Relaxed structures from a DFT study of the ligand transfer F* + Al(CH3)3 → CH3* + AlF(CH3)2, which hands CH3 to a top Al atom (originally bonded to 5 F) on amorphous AlF3

They can include metastable forms and reference structures, such as a clean host or a free molecule. Learned potentials proposed many of the starting structures, and made any amorphous part.

A slab (Al27C3F78H9), relaxed in r2SCAN+rVV10 with the first 46 atoms held:
117
Lattice="11.8 0 0 0 11.8 0 0 0 27.5" pbc="T T F"
F 4.232 4.825 6
F 7.532 1.779 6.13
F 10.342 5.325 6.443
F 2.016 9.974 6.829
F 7.903 9.888 6.899
Al 4.697 4.267 7.444
F 6.122 3.341 7.53
Al 11.364 5.458 7.707
F 3.71 11.646 7.723
Al 7.35 1.844 7.753
F 1.009 4.67 7.779
F 11.747 7.155 7.963
F 8.115 0.281 8.149
F 3.412 3.431 8.271
Al 2.283 10.611 8.316
F 5.844 1.202 8.478
F 8.47 3.032 8.482
Al 7.776 10.323 8.475
F 5.192 5.487 8.572
F 8.336 5.902 8.649
F 10.634 9.55 8.709
F 6.002 10.549 8.81
F 1.229 0.101 8.916
F 10.462 4.67 9.047
F 7.917 8.578 9.028
F 1.334 9.37 9.172
Al 4.735 11.797 9.189
F 10.519 0.716 9.45
Al 11.653 8.364 9.37
F 3.644 1.397 9.634
Al 8.75 4.389 9.651
F 3.485 10.546 9.693
F 10.215 7.314 9.765
F 1.349 2.265 10.023
F 6.98 4.283 10.031
F 1.316 7.132 9.981
Al 8.42 7.184 9.966
Al 3.026 3.008 10.056
Al 0.193 0.911 10.196
F 8.186 10.702 10.195
F 4.612 3.821 10.345
F 2.213 4.594 10.252
F 6.625 6.798 10.317
F 7.722 1.379 10.414
Al 5.566 5.362 10.387
F 4.015 6.357 10.532
F 5.322 0.182 10.878
F 8.838 5.691 10.895
F 9.301 3.353 11.005
Al 2.306 6.218 11.122
F 11.456 8.992 11.113
F 0.519 11.392 11.334
Al 8.42 0.206 11.391
F 8.628 8.208 11.446
F 11.201 1.865 11.513
F 3.234 2.472 11.796
F 0.746 5.858 11.906
F 9.885 11.084 11.89
F 5.308 9.765 12.053
F 5.821 5.052 12.156
F 2.479 7.555 12.309
F 3.084 5.129 12.436
Al 11.397 10.176 12.443
F 7.104 11.573 12.495
F 3.432 11.686 12.546
F 8.931 1.44 12.606
Al 10.051 2.804 12.569
F 11.128 4.184 12.58
F 5.281 7.356 12.629
Al 5.28 11.482 12.602
F 10.212 6.642 12.792
F 7.622 6.549 12.901
F 1.345 1.761 13.055
F 1.108 9.478 13.076
Al 8.869 7.845 13.186
Al 3.151 1.531 13.329
F 4.975 1.299 13.423
Al 11.637 5.688 13.404
F 10.157 9.116 13.371
F 7.423 8.924 13.537
Al 6.06 6.07 13.643
Al 5.519 8.856 13.62
F 8.962 3.87 13.659
F 11.603 11.413 13.796
F 10.908 2.114 14.007
F 0.518 7.185 14.018
Al 2.061 8.203 14.028
F 3.761 8.871 13.961
Al 2.99 4.912 14.135
F 1.236 4.712 14.191
F 5.512 10.59 14.192
F 3.222 3.149 14.255
F 4.717 5.152 14.401
Al 0.519 1.064 14.496
F 2.386 0.707 14.729
F 7.12 5.129 14.73
F 2.805 6.569 14.673
F 10.67 5.256 14.841
F 8.91 6.968 14.829
F 5.887 7.503 14.806
Al 8.889 5.141 14.95
F 1.74 8.883 15.507
F 0.278 1.261 16.101
F 8.868 4.404 16.463
H 5.657 3.996 16.602
H 6.967 6.99 17.026
H 6.354 2.568 17.369
C 6.125 3.628 17.521
H 8.56 7.128 17.775
C 7.581 6.642 17.863
Al 7.707 4.68 18.065
H 5.355 3.664 18.3
H 7.124 7.071 18.762
H 9.072 2.897 19.339
C 8.873 3.965 19.462
H 9.843 4.471 19.496
H 8.428 4.085 20.455

A slab (Al27C3F78H9), relaxed in r2SCAN+rVV10 with the first 46 atoms held:
117
Lattice="11.8 0 0 0 11.8 0 0 0 27.5" pbc="T T F"
F 4.232 4.825 6
F 7.532 1.779 6.13
F 10.342 5.325 6.443
F 2.016 9.974 6.829
F 7.903 9.888 6.899
Al 4.697 4.267 7.444
F 6.122 3.341 7.53
Al 11.364 5.458 7.707
F 3.71 11.646 7.723
Al 7.35 1.844 7.753
F 1.009 4.67 7.779
F 11.747 7.155 7.963
F 8.115 0.281 8.149
F 3.412 3.431 8.271
Al 2.283 10.611 8.316
F 5.844 1.202 8.478
F 8.47 3.032 8.482
Al 7.776 10.323 8.475
F 5.192 5.487 8.572
F 8.336 5.902 8.649
F 10.634 9.55 8.709
F 6.002 10.549 8.81
F 1.229 0.101 8.916
F 10.462 4.67 9.047
F 7.917 8.578 9.028
F 1.334 9.37 9.172
Al 4.735 11.797 9.189
F 10.519 0.716 9.45
Al 11.653 8.364 9.37
F 3.644 1.397 9.634
Al 8.75 4.389 9.651
F 3.485 10.546 9.693
F 10.215 7.314 9.765
F 1.349 2.265 10.023
F 6.98 4.283 10.031
F 1.316 7.132 9.981
Al 8.42 7.184 9.966
Al 3.026 3.008 10.056
Al 0.193 0.911 10.196
F 8.186 10.702 10.195
F 4.612 3.821 10.345
F 2.213 4.594 10.252
F 6.625 6.798 10.317
F 7.722 1.379 10.414
Al 5.566 5.362 10.387
F 4.015 6.357 10.532
F 5.322 0.182 10.877
F 8.839 5.691 10.895
F 9.3 3.354 11.007
Al 2.305 6.217 11.124
F 11.458 8.993 11.112
F 0.52 11.393 11.334
Al 8.42 0.206 11.391
F 8.63 8.21 11.445
F 11.201 1.865 11.514
F 3.234 2.471 11.796
F 0.745 5.859 11.907
F 9.886 11.085 11.889
F 5.307 9.766 12.054
F 5.824 5.054 12.153
F 2.48 7.555 12.311
F 3.079 5.127 12.438
Al 11.399 10.176 12.443
F 7.103 11.574 12.495
F 3.432 11.686 12.546
F 8.931 1.44 12.607
Al 10.051 2.804 12.57
F 11.127 4.184 12.583
F 5.282 7.359 12.63
Al 5.279 11.482 12.602
F 10.213 6.641 12.793
F 7.623 6.553 12.898
F 1.344 1.762 13.057
F 1.108 9.477 13.077
Al 8.87 7.848 13.184
Al 3.149 1.531 13.33
F 4.974 1.298 13.426
Al 11.638 5.687 13.407
F 10.159 9.117 13.37
F 7.424 8.927 13.537
Al 6.06 6.072 13.64
Al 5.52 8.857 13.622
F 8.963 3.868 13.667
F 11.603 11.413 13.796
F 10.907 2.112 14.008
F 0.518 7.184 14.021
Al 2.062 8.202 14.031
F 3.762 8.871 13.964
Al 2.992 4.91 14.139
F 1.236 4.712 14.195
F 5.51 10.591 14.193
F 3.221 3.146 14.257
F 4.718 5.152 14.387
Al 0.518 1.063 14.497
F 2.384 0.701 14.726
F 7.12 5.132 14.723
F 2.806 6.568 14.677
F 10.668 5.255 14.844
F 8.911 6.975 14.826
F 5.891 7.503 14.808
Al 8.888 5.149 14.947
F 1.741 8.884 15.509
F 0.278 1.264 16.102
F 8.831 4.462 16.481
H 6.063 3.283 16.655
H 5.292 4.846 16.958
H 7.324 7.23 17.071
C 5.927 4.072 17.404
C 7.797 6.785 17.953
H 8.83 7.145 17.988
Al 7.644 4.821 18.056
H 5.356 3.623 18.222
H 7.294 7.24 18.814
H 8.624 2.757 19.25
C 8.632 3.837 19.424
H 9.68 4.144 19.49
H 8.201 3.993 20.419

A slab (Al27C3F78H9), relaxed in r2SCAN+rVV10 with the first 46 atoms held:
117
Lattice="11.8 0 0 0 11.8 0 0 0 27.5" pbc="T T F"
F 4.232 4.825 6
F 7.532 1.779 6.13
F 10.342 5.325 6.443
F 2.016 9.974 6.829
F 7.903 9.888 6.899
Al 4.697 4.267 7.444
F 6.122 3.341 7.53
Al 11.364 5.458 7.707
F 3.71 11.646 7.723
Al 7.35 1.844 7.753
F 1.009 4.67 7.779
F 11.747 7.155 7.963
F 8.115 0.281 8.149
F 3.412 3.431 8.271
Al 2.283 10.611 8.316
F 5.844 1.202 8.478
F 8.47 3.032 8.482
Al 7.776 10.323 8.475
F 5.192 5.487 8.572
F 8.336 5.902 8.649
F 10.634 9.55 8.709
F 6.002 10.549 8.81
F 1.229 0.101 8.916
F 10.462 4.67 9.047
F 7.917 8.578 9.028
F 1.334 9.37 9.172
Al 4.735 11.797 9.189
F 10.519 0.716 9.45
Al 11.653 8.364 9.37
F 3.644 1.397 9.634
Al 8.75 4.389 9.651
F 3.485 10.546 9.693
F 10.215 7.314 9.765
F 1.349 2.265 10.023
F 6.98 4.283 10.031
F 1.316 7.132 9.981
Al 8.42 7.184 9.966
Al 3.026 3.008 10.056
Al 0.193 0.911 10.196
F 8.186 10.702 10.195
F 4.612 3.821 10.345
F 2.213 4.594 10.252
F 6.625 6.798 10.317
F 7.722 1.379 10.414
Al 5.566 5.362 10.387
F 4.015 6.357 10.532
F 5.315 0.182 10.883
F 8.837 5.692 10.895
F 9.293 3.356 11.019
Al 2.307 6.219 11.118
F 11.456 8.978 11.11
F 0.518 11.38 11.314
Al 8.424 0.209 11.392
F 8.616 8.21 11.443
F 11.203 1.868 11.516
F 3.229 2.472 11.799
F 0.744 5.863 11.892
F 9.885 11.079 11.87
F 5.31 9.767 12.057
F 5.821 5.05 12.161
F 2.485 7.556 12.304
F 3.091 5.135 12.433
Al 11.397 10.17 12.427
F 7.106 11.581 12.496
F 8.95 1.436 12.617
Al 10.062 2.804 12.585
F 11.112 4.2 12.57
F 5.287 7.353 12.638
Al 5.284 11.485 12.609
F 3.434 11.677 12.573
F 10.208 6.659 12.779
F 7.628 6.538 12.913
F 1.349 1.684 13.039
F 1.116 9.481 13.058
Al 8.867 7.855 13.18
Al 3.146 1.53 13.333
F 4.975 1.307 13.423
Al 11.635 5.704 13.387
F 10.153 9.122 13.361
F 7.418 8.925 13.533
Al 6.061 6.065 13.65
Al 5.522 8.857 13.621
F 8.971 3.866 13.705
F 11.584 11.399 13.755
F 10.966 2.137 14.02
F 0.519 7.2 14.001
Al 2.061 8.211 14.019
F 3.767 8.869 13.962
Al 2.98 4.92 14.13
F 3.208 3.158 14.249
F 1.229 4.725 14.16
F 5.515 10.59 14.198
F 4.714 5.15 14.413
Al 0.515 1.012 14.507
F 2.802 6.575 14.673
F 2.396 0.757 14.773
F 7.12 5.133 14.761
F 10.666 5.297 14.817
F 8.901 7.006 14.83
F 5.897 7.5 14.816
Al 8.895 5.177 14.956
F 1.744 8.897 15.496
H 9.017 1.8 15.591
F 0.192 0.936 16.106
H 0.136 3.564 16.244
F 8.886 4.718 16.573
C 8.878 1.786 16.677
H 7.799 1.772 16.867
H 9.271 0.821 17.015
C 11.638 3.731 17.284
H 0.056 4.776 17.531
Al 9.751 3.266 17.652
H 0.497 3.11 17.899
C 9.075 3.693 19.439
H 7.989 3.586 19.519
H 9.323 4.713 19.748
H 9.508 3.031 20.196

A slab (Al26CF77H3), relaxed in r2SCAN+rVV10 with the first 46 atoms held:
107
Lattice="11.8 0 0 0 11.8 0 0 0 27.5" pbc="T T F"
F 4.232 4.825 6
F 7.532 1.779 6.13
F 10.342 5.325 6.443
F 2.016 9.974 6.829
F 7.903 9.888 6.899
Al 4.697 4.267 7.444
F 6.122 3.341 7.53
Al 11.364 5.458 7.707
F 3.71 11.646 7.723
Al 7.35 1.844 7.753
F 1.009 4.67 7.779
F 11.747 7.155 7.963
F 8.115 0.281 8.149
F 3.412 3.431 8.271
Al 2.283 10.611 8.316
F 5.844 1.202 8.478
F 8.47 3.032 8.482
Al 7.776 10.323 8.475
F 5.192 5.487 8.572
F 8.336 5.902 8.649
F 10.634 9.55 8.709
F 6.002 10.549 8.81
F 1.229 0.101 8.916
F 10.462 4.67 9.047
F 7.917 8.578 9.028
F 1.334 9.37 9.172
Al 4.735 11.797 9.189
F 10.519 0.716 9.45
Al 11.653 8.364 9.37
F 3.644 1.397 9.634
Al 8.75 4.389 9.651
F 3.485 10.546 9.693
F 10.215 7.314 9.765
F 1.349 2.265 10.023
F 6.98 4.283 10.031
F 1.316 7.132 9.981
Al 8.42 7.184 9.966
Al 3.026 3.008 10.056
Al 0.193 0.911 10.196
F 8.186 10.702 10.195
F 4.612 3.821 10.345
F 2.213 4.594 10.252
F 6.625 6.798 10.317
F 7.722 1.379 10.414
Al 5.566 5.362 10.387
F 4.015 6.357 10.532
F 5.321 0.178 10.879
F 8.839 5.69 10.892
F 9.293 3.353 11.01
Al 2.308 6.219 11.117
F 11.463 8.988 11.113
F 0.518 11.39 11.335
Al 8.425 0.207 11.389
F 8.628 8.206 11.448
F 11.196 1.863 11.516
F 3.24 2.468 11.796
F 0.757 5.855 11.903
F 9.887 11.082 11.889
F 5.311 9.753 12.054
F 5.816 5.042 12.155
F 2.487 7.557 12.305
F 3.098 5.127 12.424
Al 11.394 10.168 12.443
F 7.106 11.57 12.494
F 3.436 11.676 12.549
F 8.935 1.435 12.611
Al 10.042 2.814 12.582
F 11.134 4.181 12.568
F 5.275 7.34 12.644
Al 5.285 11.47 12.6
F 10.228 6.653 12.767
F 7.615 6.547 12.887
F 1.352 1.741 13.045
F 1.112 9.481 13.08
Al 8.873 7.819 13.19
Al 3.154 1.523 13.321
F 4.978 1.288 13.429
Al 11.631 5.69 13.392
F 10.158 9.114 13.371
F 7.42 8.916 13.538
Al 6.077 6.051 13.645
Al 5.529 8.841 13.619
F 8.985 3.848 13.698
F 11.602 11.405 13.802
F 10.922 2.11 14.011
F 0.531 7.185 14.007
Al 2.066 8.2 14.022
F 3.769 8.867 13.968
Al 2.993 4.91 14.116
F 1.248 4.705 14.178
F 5.517 10.581 14.194
F 3.227 3.142 14.251
F 4.717 5.139 14.411
Al 0.52 1.059 14.487
F 2.392 0.711 14.733
F 7.116 5.112 14.727
F 2.812 6.563 14.67
F 10.703 5.272 14.83
F 8.912 6.969 14.82
F 5.897 7.492 14.819
Al 8.909 5.089 15.09
F 1.753 8.87 15.512
F 0.285 1.245 16.1
C 8.862 4.447 16.901
H 8.122 3.653 17.031
H 9.825 4.057 17.235
H 8.582 5.247 17.592
